Relaxed structures: Fm-3m Pt(110) on R3m BaTiO3(11-20)

2 cells of Pt(110) on 1 of BaTiO3(11-20), with [001] along [1-10-1]; the film is strained by +1.9% and +1.6% in the plane and −1.7% along its normal. The learned potential PET-MAD placed the film on the substrate, for up to three pairs of terminations. DFT then relaxed up to 6 Å on each side of the interface, with the rest of the substrate held and the rest of the film rigid, and the same atoms of each slab alone.

The interface (Ba7O21Pt18Ti7), relaxed in r2SCAN+rVV10:
53
Lattice="4.0016 0 0 0.0153 5.6645 0 0 0 46.08" pbc="T T F"
O 1.975 4.232 7.116
Ba 3.998 5.642 8.149
O 3.96 2.667 8.292
Ti 2.004 3.031 8.371
O 1.957 1.244 9.632
O 1.97 4.158 9.783
Ti 2.058 0.079 11.09
Ba 4.006 2.823 11.146
O 3.941 5.612 11.094
O 1.961 1.338 12.511
O 1.969 4.17 12.546
O 3.941 2.771 13.942
Ti 2.047 2.886 13.942
Ba 4.014 5.661 13.942
O 1.969 4.17 15.338
O 1.961 1.338 15.373
Ti 2.039 0.054 16.769
Ba 4.007 2.829 16.769
O 3.949 5.604 16.769
O 1.961 1.338 18.165
O 1.969 4.17 18.2
O 3.941 2.771 19.596
Ti 2.047 2.886 19.596
Ba 4.014 5.661 19.596
O 1.968 4.169 20.967
O 1.96 1.342 21.067
Ba 0.008 2.806 22.377
O 3.93 5.606 22.444
Ti 2.068 0.05 22.459
O 1.967 4.107 23.719
O 1.941 1.232 23.94
Ti 2.052 2.932 25.082
O 3.928 2.708 25.168
Ba 3.975 0.031 25.561
O 1.959 4.249 26.34
Pt 1.977 1.469 28.273
Pt 1.986 4.271 28.327
Pt 3.974 0.074 29.481
Pt 3.982 2.857 29.513
Pt 1.987 4.318 30.899
Pt 1.979 1.478 30.979
Pt 3.976 0.056 32.285
Pt 3.983 2.911 32.293
Pt 1.978 1.479 33.669
Pt 1.986 4.311 33.669
Pt 3.976 0.062 35.004
Pt 3.983 2.895 35.004
Pt 1.981 1.479 36.347
Pt 1.988 4.311 36.347
Pt 3.983 0.062 37.855
Pt 3.991 2.894 37.855
Pt 1.988 1.476 38.967
Pt 1.995 4.308 38.967

The strained slab of Fm-3m Pt(110) alone (Pt18), relaxed in r2SCAN+rVV10:
18
Lattice="4.0016 0 0 0.0153 5.6645 0 0 0 24" pbc="T T F"
Pt 1.993 1.497 6.71
Pt 2.001 4.329 6.71
Pt 3.988 0.081 7.82
Pt 3.996 2.913 7.82
Pt 1.987 1.498 9.332
Pt 1.995 4.33 9.332
Pt 3.983 0.082 10.636
Pt 3.99 2.914 10.636
Pt 1.985 1.498 12.014
Pt 1.993 4.33 12.014
Pt 3.983 0.082 13.349
Pt 3.99 2.914 13.349
Pt 1.988 1.498 14.692
Pt 1.995 4.33 14.692
Pt 3.99 0.081 16.2
Pt 3.998 2.913 16.2
Pt 1.994 1.495 17.312
Pt 2.002 4.327 17.312
